Relaxed structures from a DFT study of these cases:
- bis(cyclopentadienyl)dimethylhafnium adsorbed on amorphous Al2O3 with 7.2 OH per nm²
- the reaction O-H* + HfCp2Me2 → O-Hf(C5H5)2Me* + CH4 (HfCp2Me2 = bis(cyclopentadienyl)dimethylhafnium) on amorphous Al2O3 with 7.2 OH per nm²
- the reaction O-H* + HfCp2Me2 → O-Hf(C5H5)Me2* + CpH (HfCp2Me2 = bis(cyclopentadienyl)dimethylhafnium) on amorphous Al2O3 with 7.2 OH per nm²
- the reaction HfCp2Me2 → Hf(C5H5)2Me* + Me* (HfCp2Me2 = bis(cyclopentadienyl)dimethylhafnium) on amorphous Al2O3 with 7.2 OH per nm²

They can include metastable forms and reference structures, such as a clean host or a free molecule. Learned potentials proposed many of the starting structures, and made any amorphous part.

A slab (Al36C11H26HfO61), relaxed in r2SCAN+rVV10 with the first 52 atoms held:
135
Lattice="10.3634 0 0 -0.0736 10.699 0 0 0 32.5" pbc="T T F"
H 0.559 4.656 6
H 9.607 0.713 6.198
H 5.632 10.403 6.731
O 0.467 5.129 6.828
O 9.748 10.666 6.761
H 9.216 6.821 7.071
O 5.081 10.394 7.52
H 5.85 3.325 7.611
H 1.074 0.032 7.696
O 8.667 6.339 7.703
O 9.895 2.857 7.856
O 7.309 9.059 7.923
O 7.394 1.112 8.008
O 5.21 2.731 8.013
O 2.407 3.369 8.13
Al 9.449 4.684 8.081
Al 1.776 5.05 8.104
O 2.843 6.349 8.106
Al 8.641 10.293 8.097
O 1.708 0.529 8.281
Al 1.059 2.227 8.485
Al 5.694 1.061 8.626
O 7.882 4.029 8.639
O 9.609 8.793 8.656
Al 8.473 2.212 8.85
Al 5.698 9.097 8.78
Al 8.071 7.672 8.858
O 3.776 9.044 9.201
Al 3.864 3.176 9.336
O 0.419 4.942 9.326
O 9.387 0.712 9.424
Al 3.141 7.388 9.432
O 4.031 1.361 9.509
O 6.329 7.542 9.528
Al 2.936 10.63 9.5
O 5.972 10.427 9.972
Al 6.879 4.149 10.114
O 0.801 2.328 10.245
O 5.134 4.168 10.174
Al 10.305 8.272 10.16
O 1.593 7.613 10.329
O 9.011 7.104 10.36
O 7.605 2.534 10.503
O 2.728 4.054 10.619
Al 0.226 0.58 10.739
O 4.096 6.629 10.674
Al 0.954 4.024 10.782
O 1.936 10.629 10.955
O 7.274 5.504 11.122
Al 5.875 6.843 11.183
O 9.971 9.604 11.252
Al 4.009 4.947 11.604
Al 5.887 10.124 11.644
Al 8.892 5.935 11.702
O 10.05 4.545 11.949
Al 8.017 1.817 12.087
Al 1.985 7.268 12.082
O 9.745 1.326 12.21
O 6.369 8.45 12.196
O 4.387 10.53 12.509
O 6.888 0.558 12.573
O 2.474 5.65 12.563
O 5.233 5.97 12.621
O 0.262 7.416 12.659
Al 2.55 10.39 12.688
O 4.521 3.562 12.762
Al 10.088 9.117 12.896
O 2.732 8.53 13.068
O 7.646 3.129 13.18
O 2.312 1.416 13.338
O 8.603 5.919 13.513
O 0.876 10.217 13.53
Al 0.393 1.194 13.711
Al 3.499 2.586 13.826
Al 6.019 3.333 13.777
Al 9.654 4.352 13.805
Al 7.058 8.506 13.88
O 8.809 8.606 13.956
Al 5.34 0.229 14.052
O 0.292 2.908 14.328
Al 2.255 5.353 14.302
Al 5.125 6.137 14.326
O 5.079 1.912 14.497
O 0.537 5.504 14.526
Al 9.95 7.031 14.461
H 1.226 3.246 14.654
O 2.622 3.739 14.778
O 6.482 7.143 14.81
O 6.622 9.998 14.788
O 9.404 0.905 14.928
O 6.044 4.71 14.918
O 3.485 6.559 14.881
Al 2.841 8.327 14.939
O 3.89 9.971 14.925
Al 7.639 5.623 15.102
O 0.975 8.037 15.174
O 8.652 4.127 15.355
Al 8.045 10.647 15.675
Al 9.206 2.507 15.859
O 8.849 6.736 15.946
H 3.914 10.054 15.895
H 0.826 8.341 16.079
H 2.537 1.308 16.34
H 8.566 7.59 16.344
O 7.649 1.56 16.403
O 2.989 8.578 16.706
O 8.465 9.377 16.776
H 6.908 1.825 16.948
O 10.295 2.502 17.173
H 3.052 3.793 17.182
C 2.817 1.59 17.346
H 3.037 7.806 17.269
H 8.921 9.597 17.596
C 3.062 2.909 17.802
H 0.272 10.245 18.254
H 2.683 10.348 18.414
C 2.901 0.717 18.452
H 9.404 4.806 18.731
Hf 0.868 2.232 18.818
C 0.068 0.135 19.138
H 9.338 0.169 19.223
C 3.32 2.841 19.191
C 9.772 4.184 19.534
C 3.208 1.493 19.595
H 8.204 2.621 19.725
H 3.546 3.679 19.833
C 9.148 3.033 20.049
H 1.375 5.116 20
H 0.374 10.294 20.011
C 0.66 4.326 20.177
H 3.324 1.117 20.601
C 9.999 2.473 21.036
C 0.786 3.278 21.127
H 9.8 1.58 21.608
H 1.628 3.113 21.782

A slab (Al36C11H26HfO61), relaxed in r2SCAN+rVV10 with the first 52 atoms held:
135
Lattice="10.3634 0 0 -0.0736 10.699 0 0 0 32.5" pbc="T T F"
H 0.559 4.656 6
H 9.607 0.713 6.198
H 5.632 10.403 6.731
O 0.467 5.129 6.828
O 9.748 10.666 6.761
H 9.216 6.821 7.071
O 5.081 10.394 7.52
H 5.85 3.325 7.611
H 1.074 0.032 7.696
O 8.667 6.339 7.703
O 9.895 2.857 7.856
O 7.309 9.059 7.923
O 7.394 1.112 8.008
O 5.21 2.731 8.013
O 2.407 3.369 8.13
Al 9.449 4.684 8.081
Al 1.776 5.05 8.104
O 2.843 6.349 8.106
Al 8.641 10.293 8.097
O 1.708 0.529 8.281
Al 1.059 2.227 8.485
Al 5.694 1.061 8.626
O 7.882 4.029 8.639
O 9.609 8.793 8.656
Al 8.473 2.212 8.85
Al 5.698 9.097 8.78
Al 8.071 7.672 8.858
O 3.776 9.044 9.201
Al 3.864 3.176 9.336
O 0.419 4.942 9.326
O 9.387 0.712 9.424
Al 3.141 7.388 9.432
O 4.031 1.361 9.509
O 6.329 7.542 9.528
Al 2.936 10.63 9.5
O 5.972 10.427 9.972
Al 6.879 4.149 10.114
O 0.801 2.328 10.245
O 5.134 4.168 10.174
Al 10.305 8.272 10.16
O 1.593 7.613 10.329
O 9.011 7.104 10.36
O 7.605 2.534 10.503
O 2.728 4.054 10.619
Al 0.226 0.58 10.739
O 4.096 6.629 10.674
Al 0.954 4.024 10.782
O 1.936 10.629 10.955
O 7.274 5.504 11.122
Al 5.875 6.843 11.183
O 9.971 9.604 11.252
Al 4.009 4.947 11.604
Al 5.889 10.128 11.647
Al 8.892 5.933 11.699
O 10.044 4.539 11.945
Al 8.021 1.817 12.085
Al 1.984 7.267 12.082
O 9.747 1.327 12.213
O 6.369 8.45 12.196
O 4.389 10.527 12.518
O 6.899 0.557 12.57
O 2.469 5.646 12.558
O 5.234 5.967 12.62
O 0.256 7.415 12.654
Al 2.549 10.386 12.693
O 4.524 3.56 12.759
Al 10.087 9.119 12.897
O 2.726 8.527 13.072
O 7.654 3.133 13.179
O 2.311 1.415 13.334
O 8.597 5.915 13.509
O 0.871 10.219 13.536
Al 0.391 1.198 13.715
Al 3.499 2.584 13.819
Al 6.022 3.327 13.775
Al 9.636 4.333 13.797
Al 7.056 8.505 13.879
O 8.807 8.61 13.96
Al 5.324 0.218 14.073
O 0.298 2.908 14.331
Al 2.253 5.346 14.297
Al 5.122 6.134 14.323
Al 9.944 7.024 14.443
O 5.078 1.909 14.495
O 0.529 5.492 14.508
H 1.23 3.248 14.647
O 2.631 3.737 14.784
O 6.48 7.139 14.808
O 6.624 9.999 14.793
O 9.408 0.922 14.946
O 6.039 4.705 14.918
O 3.482 6.548 14.869
O 3.875 9.968 14.934
Al 2.837 8.314 14.951
Al 7.634 5.619 15.098
O 0.967 8.018 15.168
O 8.646 4.123 15.358
Al 8.052 10.65 15.674
Al 9.201 2.513 15.904
O 8.848 6.729 15.933
H 3.852 10.085 15.902
H 2.285 1.214 16.11
H 0.818 8.308 16.077
H 8.579 7.577 16.346
O 7.651 1.546 16.43
O 2.993 8.554 16.701
H 0.428 5.456 16.846
O 8.512 9.386 16.775
H 4.045 3.037 16.992
C 2.621 1.331 17.13
H 6.969 1.769 17.065
O 10.252 2.573 17.245
H 2.874 7.82 17.305
H 3.069 5.293 17.364
C 3.536 2.305 17.601
H 8.808 9.608 17.658
C 0.885 5.348 17.817
C 2.27 5.233 18.09
C 2.16 0.587 18.232
H 1.367 10.484 18.195
Hf 1.277 2.957 18.522
C 3.657 2.133 19.004
C 0.189 5.19 19.031
H 9.479 5.177 19.144
C 2.798 1.084 19.392
C 2.423 5.038 19.488
H 4.281 2.716 19.664
H 3.358 4.93 20.015
C 1.139 4.998 20.064
H 10.264 1.117 20.153
C 0.154 2.171 20.312
H 2.647 0.726 20.398
H 9.578 2.721 20.43
H 0.916 4.839 21.107
H 0.682 2.231 21.269

A slab (Al36C7H24HfO61), relaxed in r2SCAN+rVV10 with the first 52 atoms held:
129
Lattice="10.3634 0 0 -0.0736 10.699 0 0 0 32.5" pbc="T T F"
H 0.559 4.656 6
H 9.607 0.713 6.198
H 5.632 10.403 6.731
O 0.467 5.129 6.828
O 9.748 10.666 6.761
H 9.216 6.821 7.071
O 5.081 10.394 7.52
H 5.85 3.325 7.611
H 1.074 0.032 7.696
O 8.667 6.339 7.703
O 9.895 2.857 7.856
O 7.309 9.059 7.923
O 7.394 1.112 8.008
O 5.21 2.731 8.013
O 2.407 3.369 8.13
Al 9.449 4.684 8.081
Al 1.776 5.05 8.104
O 2.843 6.349 8.106
Al 8.641 10.293 8.097
O 1.708 0.529 8.281
Al 1.059 2.227 8.485
Al 5.694 1.061 8.626
O 7.882 4.029 8.639
O 9.609 8.793 8.656
Al 8.473 2.212 8.85
Al 5.698 9.097 8.78
Al 8.071 7.672 8.858
O 3.776 9.044 9.201
Al 3.864 3.176 9.336
O 0.419 4.942 9.326
O 9.387 0.712 9.424
Al 3.141 7.388 9.432
O 4.031 1.361 9.509
O 6.329 7.542 9.528
Al 2.936 10.63 9.5
O 5.972 10.427 9.972
Al 6.879 4.149 10.114
O 0.801 2.328 10.245
O 5.134 4.168 10.174
Al 10.305 8.272 10.16
O 1.593 7.613 10.329
O 9.011 7.104 10.36
O 7.605 2.534 10.503
O 2.728 4.054 10.619
Al 0.226 0.58 10.739
O 4.096 6.629 10.674
Al 0.954 4.024 10.782
O 1.936 10.629 10.955
O 7.274 5.504 11.122
Al 5.875 6.843 11.183
O 9.971 9.604 11.252
Al 4.009 4.947 11.604
Al 5.887 10.125 11.644
Al 8.892 5.935 11.7
O 10.049 4.542 11.95
Al 8.017 1.817 12.087
Al 1.986 7.266 12.082
O 9.746 1.329 12.213
O 6.369 8.45 12.194
O 4.388 10.534 12.507
O 6.894 0.553 12.574
O 2.472 5.646 12.563
O 5.234 5.97 12.622
O 0.259 7.418 12.654
Al 2.551 10.39 12.689
O 4.515 3.564 12.767
Al 10.092 9.121 12.897
O 2.729 8.531 13.065
O 7.638 3.124 13.18
O 2.307 1.423 13.326
O 8.604 5.925 13.51
O 0.877 10.221 13.532
Al 0.401 1.201 13.712
Al 3.493 2.584 13.828
Al 6.014 3.332 13.78
Al 9.659 4.353 13.802
Al 7.059 8.505 13.875
O 8.811 8.615 13.96
Al 5.338 0.227 14.055
Al 2.264 5.351 14.305
Al 5.125 6.14 14.328
O 0.294 2.91 14.35
Al 9.946 7.034 14.447
O 5.072 1.91 14.501
O 0.541 5.507 14.517
H 1.237 3.249 14.668
O 2.619 3.734 14.793
O 6.487 7.143 14.808
O 6.624 9.994 14.789
O 9.413 0.912 14.936
O 6.042 4.712 14.917
O 3.485 6.563 14.87
Al 2.838 8.326 14.942
O 3.889 9.977 14.917
Al 7.635 5.624 15.101
O 0.967 8.035 15.166
O 8.649 4.133 15.341
Al 8.05 10.649 15.662
Al 9.187 2.511 15.853
O 8.857 6.732 15.941
H 3.89 10.039 15.89
H 0.805 8.394 16.048
O 7.628 1.56 16.373
H 8.577 7.577 16.352
O 2.992 8.611 16.69
O 8.502 9.402 16.784
H 0.903 5.852 16.851
H 6.958 1.813 17.007
O 10.17 2.583 17.259
H 2.845 4.055 17.305
H 2.893 7.883 17.307
H 8.897 9.643 17.623
C 1.312 5.588 17.815
C 2.322 4.624 18.062
H 8.205 5.185 18.467
Hf 0.167 3.634 18.803
C 0.854 6.072 19.067
H 7.773 3.649 19.231
C 8.511 4.463 19.235
H 0.07 6.798 19.214
C 2.476 4.511 19.466
H 3.154 3.846 19.979
C 1.578 5.41 20.081
H 1.332 1.487 20.244
H 8.424 4.97 20.201
H 9.944 1.481 20.429
C 0.463 2.135 20.41
H 1.44 5.536 21.145
H 0.572 2.566 21.41

A slab (Al36C7H24HfO61), relaxed in r2SCAN+rVV10 with the first 52 atoms held:
129
Lattice="10.3634 0 0 -0.0736 10.699 0 0 0 32.5" pbc="T T F"
H 0.559 4.656 6
H 9.607 0.713 6.198
H 5.632 10.403 6.731
O 0.467 5.129 6.828
O 9.748 10.666 6.761
H 9.216 6.821 7.071
O 5.081 10.394 7.52
H 5.85 3.325 7.611
H 1.074 0.032 7.696
O 8.667 6.339 7.703
O 9.895 2.857 7.856
O 7.309 9.059 7.923
O 7.394 1.112 8.008
O 5.21 2.731 8.013
O 2.407 3.369 8.13
Al 9.449 4.684 8.081
Al 1.776 5.05 8.104
O 2.843 6.349 8.106
Al 8.641 10.293 8.097
O 1.708 0.529 8.281
Al 1.059 2.227 8.485
Al 5.694 1.061 8.626
O 7.882 4.029 8.639
O 9.609 8.793 8.656
Al 8.473 2.212 8.85
Al 5.698 9.097 8.78
Al 8.071 7.672 8.858
O 3.776 9.044 9.201
Al 3.864 3.176 9.336
O 0.419 4.942 9.326
O 9.387 0.712 9.424
Al 3.141 7.388 9.432
O 4.031 1.361 9.509
O 6.329 7.542 9.528
Al 2.936 10.63 9.5
O 5.972 10.427 9.972
Al 6.879 4.149 10.114
O 0.801 2.328 10.245
O 5.134 4.168 10.174
Al 10.305 8.272 10.16
O 1.593 7.613 10.329
O 9.011 7.104 10.36
O 7.605 2.534 10.503
O 2.728 4.054 10.619
Al 0.226 0.58 10.739
O 4.096 6.629 10.674
Al 0.954 4.024 10.782
O 1.936 10.629 10.955
O 7.274 5.504 11.122
Al 5.875 6.843 11.183
O 9.971 9.604 11.252
Al 4.009 4.947 11.604
Al 5.88 10.124 11.644
Al 8.893 5.928 11.704
O 10.064 4.551 11.955
Al 8.007 1.816 12.091
Al 1.989 7.281 12.08
O 9.729 1.317 12.199
O 6.364 8.451 12.195
O 4.381 10.539 12.507
O 6.878 0.553 12.582
O 2.473 5.654 12.558
O 5.235 5.971 12.62
O 0.276 7.433 12.667
Al 2.544 10.395 12.693
O 4.49 3.599 12.806
Al 10.093 9.137 12.902
O 2.746 8.529 13.075
O 7.611 3.123 13.176
O 2.296 1.439 13.298
O 8.619 5.922 13.514
O 0.884 10.236 13.527
Al 0.37 1.222 13.713
Al 3.504 2.546 13.795
Al 6.013 3.342 13.802
Al 9.688 4.338 13.826
Al 7.065 8.512 13.874
O 8.814 8.608 13.954
Al 5.341 0.225 14.054
Al 2.252 5.397 14.285
Al 5.14 6.151 14.323
O 0.218 2.885 14.361
O 5.062 1.913 14.493
O 0.551 5.519 14.54
Al 9.947 7.046 14.45
H 1.601 3.336 14.805
O 2.567 3.715 14.784
O 6.497 7.146 14.805
O 6.609 9.988 14.795
O 9.401 0.839 14.924
O 6.033 4.72 14.934
O 3.494 6.545 14.877
O 3.853 10.013 14.916
Al 2.846 8.343 14.952
Al 7.651 5.626 15.105
O 0.982 8.041 15.176
O 8.645 4.148 15.362
Al 8.025 10.654 15.688
Al 9.247 2.504 15.775
O 8.861 6.75 15.945
H 3.83 10.158 15.879
H 0.838 8.336 16.084
O 7.638 1.59 16.338
H 8.572 7.596 16.349
O 3.022 8.579 16.698
H 3.543 2.081 16.8
O 8.43 9.396 16.817
H 0.853 5.558 16.943
H 6.989 1.858 16.988
O 10.233 2.482 17.198
H 3.458 4.879 17.28
H 2.937 7.84 17.303
H 2.652 0.653 17.38
H 8.896 9.618 17.624
C 3.008 1.656 17.655
C 1.344 5.293 17.87
C 2.701 4.925 18.05
Hf 1.274 2.85 18.41
H 3.745 1.522 18.458
C 0.697 5.172 19.123
H 10.013 5.362 19.309
C 2.891 4.598 19.413
H 0.542 0.66 19.911
H 3.813 4.259 19.861
C 1.654 4.747 20.076
C 0.705 1.701 20.22
H 10.138 2.043 20.687
H 1.472 1.69 21.001
H 1.468 4.556 21.122

A slab (Al36H14O61), relaxed in r2SCAN+rVV10 with the first 52 atoms held:
111
Lattice="10.3634 0 0 -0.0736 10.699 0 0 0 32.5" pbc="T T F"
H 0.559 4.656 6
H 9.607 0.713 6.198
H 5.632 10.403 6.731
O 0.467 5.129 6.828
O 9.748 10.666 6.761
H 9.216 6.821 7.071
O 5.081 10.394 7.52
H 5.85 3.325 7.611
H 1.074 0.032 7.696
O 8.667 6.339 7.703
O 9.895 2.857 7.856
O 7.309 9.059 7.923
O 7.394 1.112 8.008
O 5.21 2.731 8.013
O 2.407 3.369 8.13
Al 9.449 4.684 8.081
Al 1.776 5.05 8.104
O 2.843 6.349 8.106
Al 8.641 10.293 8.097
O 1.708 0.529 8.281
Al 1.059 2.227 8.485
Al 5.694 1.061 8.626
O 7.882 4.029 8.639
O 9.609 8.793 8.656
Al 8.473 2.212 8.85
Al 5.698 9.097 8.78
Al 8.071 7.672 8.858
O 3.776 9.044 9.201
Al 3.864 3.176 9.336
O 0.419 4.942 9.326
O 9.387 0.712 9.424
Al 3.141 7.388 9.432
O 4.031 1.361 9.509
O 6.329 7.542 9.528
Al 2.936 10.63 9.5
O 5.972 10.427 9.972
Al 6.879 4.149 10.114
O 0.801 2.328 10.245
O 5.134 4.168 10.174
Al 10.305 8.272 10.16
O 1.593 7.613 10.329
O 9.011 7.104 10.36
O 7.605 2.534 10.503
O 2.728 4.054 10.619
Al 0.226 0.58 10.739
O 4.096 6.629 10.674
Al 0.954 4.024 10.782
O 1.936 10.629 10.955
O 7.274 5.504 11.122
Al 5.875 6.843 11.183
O 9.971 9.604 11.252
Al 4.009 4.947 11.604
Al 5.878 10.121 11.641
Al 8.894 5.928 11.705
O 10.069 4.555 11.958
Al 8.005 1.817 12.093
Al 1.991 7.277 12.08
O 9.727 1.316 12.201
O 6.367 8.452 12.194
O 4.379 10.544 12.499
O 6.869 0.555 12.584
O 2.478 5.652 12.566
O 5.235 5.975 12.62
O 0.282 7.434 12.671
Al 2.545 10.399 12.686
O 4.49 3.603 12.81
Al 10.099 9.139 12.901
O 2.747 8.531 13.068
O 7.602 3.119 13.177
O 2.298 1.442 13.296
O 8.627 5.929 13.514
O 0.888 10.241 13.525
Al 0.372 1.227 13.715
Al 3.503 2.55 13.797
Al 6.011 3.341 13.811
Al 9.705 4.35 13.833
Al 7.071 8.514 13.872
Al 5.358 0.233 14.038
O 8.82 8.613 13.955
Al 2.26 5.393 14.297
Al 5.144 6.152 14.323
O 0.225 2.891 14.362
O 5.055 1.912 14.497
Al 9.955 7.051 14.458
O 0.561 5.527 14.555
H 1.608 3.336 14.822
O 2.574 3.712 14.801
O 6.5 7.151 14.803
O 6.617 9.989 14.791
O 9.412 0.845 14.932
O 6.038 4.725 14.933
O 3.499 6.551 14.884
Al 2.853 8.346 14.936
O 3.882 9.999 14.907
Al 7.655 5.631 15.101
O 0.991 8.056 15.176
O 8.652 4.157 15.355
Al 8.027 10.664 15.682
Al 9.243 2.51 15.78
O 8.86 6.76 15.945
H 3.9 10.072 15.878
H 0.842 8.375 16.075
O 7.605 1.603 16.295
H 8.565 7.604 16.347
O 3.035 8.602 16.69
O 8.417 9.421 16.833
H 7.058 1.849 17.041
O 10.144 2.433 17.25
H 3.04 7.859 17.292
H 0.141 3.229 17.635
H 8.956 9.66 17.589

A slab (Al36C12H30HfO61), relaxed in r2SCAN+rVV10 with the first 52 atoms held:
140
Lattice="10.3634 0 0 -0.0736 10.699 0 0 0 32.5" pbc="T T F"
H 0.559 4.656 6
H 9.607 0.713 6.198
H 5.632 10.403 6.731
O 0.467 5.129 6.828
O 9.748 10.666 6.761
H 9.216 6.821 7.071
O 5.081 10.394 7.52
H 5.85 3.325 7.611
H 1.074 0.032 7.696
O 8.667 6.339 7.703
O 9.895 2.857 7.856
O 7.309 9.059 7.923
O 7.394 1.112 8.008
O 5.21 2.731 8.013
O 2.407 3.369 8.13
Al 9.449 4.684 8.081
Al 1.776 5.05 8.104
O 2.843 6.349 8.106
Al 8.641 10.293 8.097
O 1.708 0.529 8.281
Al 1.059 2.227 8.485
Al 5.694 1.061 8.626
O 7.882 4.029 8.639
O 9.609 8.793 8.656
Al 8.473 2.212 8.85
Al 5.698 9.097 8.78
Al 8.071 7.672 8.858
O 3.776 9.044 9.201
Al 3.864 3.176 9.336
O 0.419 4.942 9.326
O 9.387 0.712 9.424
Al 3.141 7.388 9.432
O 4.031 1.361 9.509
O 6.329 7.542 9.528
Al 2.936 10.63 9.5
O 5.972 10.427 9.972
Al 6.879 4.149 10.114
O 0.801 2.328 10.245
O 5.134 4.168 10.174
Al 10.305 8.272 10.16
O 1.593 7.613 10.329
O 9.011 7.104 10.36
O 7.605 2.534 10.503
O 2.728 4.054 10.619
Al 0.226 0.58 10.739
O 4.096 6.629 10.674
Al 0.954 4.024 10.782
O 1.936 10.629 10.955
O 7.274 5.504 11.122
Al 5.875 6.843 11.183
O 9.971 9.604 11.252
Al 4.009 4.947 11.604
Al 5.901 10.109 11.64
Al 8.889 5.928 11.696
O 10.061 4.558 11.943
Al 8.009 1.808 12.1
Al 2.001 7.274 12.074
O 6.382 8.458 12.219
O 9.725 1.274 12.253
O 4.384 10.552 12.455
O 6.878 0.539 12.61
O 2.471 5.642 12.559
O 5.239 5.971 12.617
O 0.3 7.449 12.678
Al 2.568 10.381 12.693
O 4.48 3.609 12.798
Al 10.094 9.15 12.895
O 2.783 8.511 13.054
O 7.603 3.137 13.152
O 2.304 1.463 13.279
O 8.625 5.937 13.496
O 0.919 10.218 13.501
Al 0.476 1.227 13.724
Al 3.502 2.568 13.794
Al 6.011 3.366 13.775
Al 9.67 4.352 13.815
Al 7.085 8.58 13.925
Al 5.31 0.251 14.002
O 8.835 8.619 13.96
O 0.146 2.883 14.311
Al 2.248 5.407 14.292
Al 5.147 6.172 14.319
Al 9.972 7.061 14.433
O 5.059 1.934 14.48
O 0.548 5.518 14.544
O 2.582 3.724 14.819
O 6.51 7.165 14.807
O 3.703 10.128 14.82
H 1.651 3.357 14.924
O 6.036 4.732 14.919
O 3.499 6.544 14.865
Al 2.861 8.359 14.923
O 6.454 9.972 14.859
Al 7.654 5.642 15.077
O 1.023 8.036 15.208
O 9.922 0.841 15.275
O 8.641 4.178 15.36
H 9.756 -0.001 15.717
Al 9.342 2.544 15.818
H 3.659 10.328 15.77
O 8.869 6.777 15.912
O 7.69 1.686 16.164
H 0.903 8.139 16.166
H 8.55 7.612 16.294
H 7.005 2.303 16.447
Al 7.006 10.652 16.461
O 3.217 8.577 16.641
O 8.266 9.626 17.079
H 4.884 1.13 17.166
O 10.24 2.775 17.277
H 3.053 7.863 17.258
H 6.361 7.476 17.411
C 5.492 0.305 17.563
H 10.277 3.657 17.645
H 0.079 7.148 17.747
H 4.757 10.137 17.65
H 0.964 8.678 18.064
H 8.424 5.935 18.228
C 6.778 7.422 18.407
H 0.426 0.771 18.484
C 0.232 7.963 18.462
H 5.764 0.607 18.581
H 8.275 1.498 18.831
C 7.857 6.623 18.834
Hf 8.663 9.048 18.931
C 10.154 0.423 19.284
H 0.701 7.515 19.345
C 8.813 0.813 19.468
C 6.362 8.218 19.503
H 5.556 8.935 19.494
C 8.095 6.902 20.206
C 0.056 10.23 20.328
H 1.014 9.755 20.465
C 8.308 0.146 20.608
C 7.158 7.865 20.62
H 8.864 6.452 20.816
H 7.31 0.238 21.01
C 9.288 10.063 21.152
H 7.075 8.287 21.609
H 9.231 9.44 22.03

A slab (Al36C12H30HfO61), relaxed in r2SCAN+rVV10 with the first 52 atoms held:
140
Lattice="10.3634 0 0 -0.0736 10.699 0 0 0 32.5" pbc="T T F"
H 0.559 4.656 6
H 9.607 0.713 6.198
H 5.632 10.403 6.731
O 0.467 5.129 6.828
O 9.748 10.666 6.761
H 9.216 6.821 7.071
O 5.081 10.394 7.52
H 5.85 3.325 7.611
H 1.074 0.032 7.696
O 8.667 6.339 7.703
O 9.895 2.857 7.856
O 7.309 9.059 7.923
O 7.394 1.112 8.008
O 5.21 2.731 8.013
O 2.407 3.369 8.13
Al 9.449 4.684 8.081
Al 1.776 5.05 8.104
O 2.843 6.349 8.106
Al 8.641 10.293 8.097
O 1.708 0.529 8.281
Al 1.059 2.227 8.485
Al 5.694 1.061 8.626
O 7.882 4.029 8.639
O 9.609 8.793 8.656
Al 8.473 2.212 8.85
Al 5.698 9.097 8.78
Al 8.071 7.672 8.858
O 3.776 9.044 9.201
Al 3.864 3.176 9.336
O 0.419 4.942 9.326
O 9.387 0.712 9.424
Al 3.141 7.388 9.432
O 4.031 1.361 9.509
O 6.329 7.542 9.528
Al 2.936 10.63 9.5
O 5.972 10.427 9.972
Al 6.879 4.149 10.114
O 0.801 2.328 10.245
O 5.134 4.168 10.174
Al 10.305 8.272 10.16
O 1.593 7.613 10.329
O 9.011 7.104 10.36
O 7.605 2.534 10.503
O 2.728 4.054 10.619
Al 0.226 0.58 10.739
O 4.096 6.629 10.674
Al 0.954 4.024 10.782
O 1.936 10.629 10.955
O 7.274 5.504 11.122
Al 5.875 6.843 11.183
O 9.971 9.604 11.252
Al 4.009 4.947 11.604
Al 5.877 10.121 11.644
Al 8.893 5.931 11.705
O 10.06 4.549 11.949
Al 8.009 1.811 12.088
Al 1.992 7.275 12.08
O 9.728 1.305 12.212
O 6.364 8.455 12.202
O 4.381 10.542 12.516
O 6.876 0.551 12.579
O 2.474 5.649 12.562
O 5.235 5.97 12.617
O 0.28 7.424 12.665
Al 2.545 10.387 12.686
O 4.504 3.591 12.792
Al 10.099 9.126 12.898
O 2.746 8.528 13.072
O 7.623 3.117 13.177
O 2.307 1.423 13.319
O 8.616 5.922 13.51
O 0.885 10.23 13.525
Al 0.376 1.214 13.725
Al 3.521 2.539 13.781
Al 6.022 3.345 13.796
Al 9.678 4.336 13.815
Al 7.074 8.523 13.884
O 8.822 8.603 13.948
Al 5.366 0.224 14.055
Al 2.245 5.395 14.294
Al 5.141 6.153 14.319
O 0.208 2.882 14.352
O 5.078 1.911 14.487
O 0.543 5.506 14.54
Al 9.951 7.039 14.461
H 1.615 3.332 14.796
O 2.575 3.707 14.757
O 6.493 7.155 14.802
O 6.647 10.011 14.806
O 6.035 4.724 14.925
O 3.497 6.538 14.871
Al 2.856 8.328 14.948
O 3.922 9.954 14.937
O 9.463 0.838 15.008
Al 7.648 5.637 15.103
O 0.99 8.035 15.175
O 8.632 4.148 15.351
Al 8.058 10.638 15.736
Al 9.257 2.519 15.782
O 8.855 6.751 15.942
H 3.965 10.039 15.906
H 0.863 8.284 16.101
H 2.748 1.295 16.239
O 7.706 1.588 16.41
H 8.572 7.604 16.35
O 3.027 8.523 16.707
O 8.416 9.336 16.822
H 7.008 1.881 16.999
H 3.778 3.657 17.034
H 0.032 3.86 17.146
H 1.849 4.825 17.061
C 3.134 1.537 17.22
O 10.274 2.902 17.196
H 0.575 0.189 17.253
H 2.958 7.741 17.257
H 9.06 9.568 17.505
C 3.659 2.776 17.641
C 1.621 4.733 18.132
C 0.289 0.511 18.263
C 3.14 0.651 18.33
H 9.577 0.714 18.272
H 0.716 5.331 18.316
H 2.744 10.322 18.304
H 2.436 5.238 18.666
Hf 1.44 2.466 18.851
H 0.411 10.377 18.95
C 3.952 2.675 19.02
C 3.65 1.353 19.435
H 4.342 3.468 19.64
H 9.219 3.96 19.942
H 3.776 0.956 20.43
H 9.295 1.324 20.431
C 10.035 3.418 20.397
C 10.077 2.033 20.646
C 0.905 3.975 20.817
H 1.183 5.014 20.753
C 0.982 1.721 21.187
C 1.708 2.932 21.313
H 1.322 0.737 21.471
H 2.707 3.036 21.706
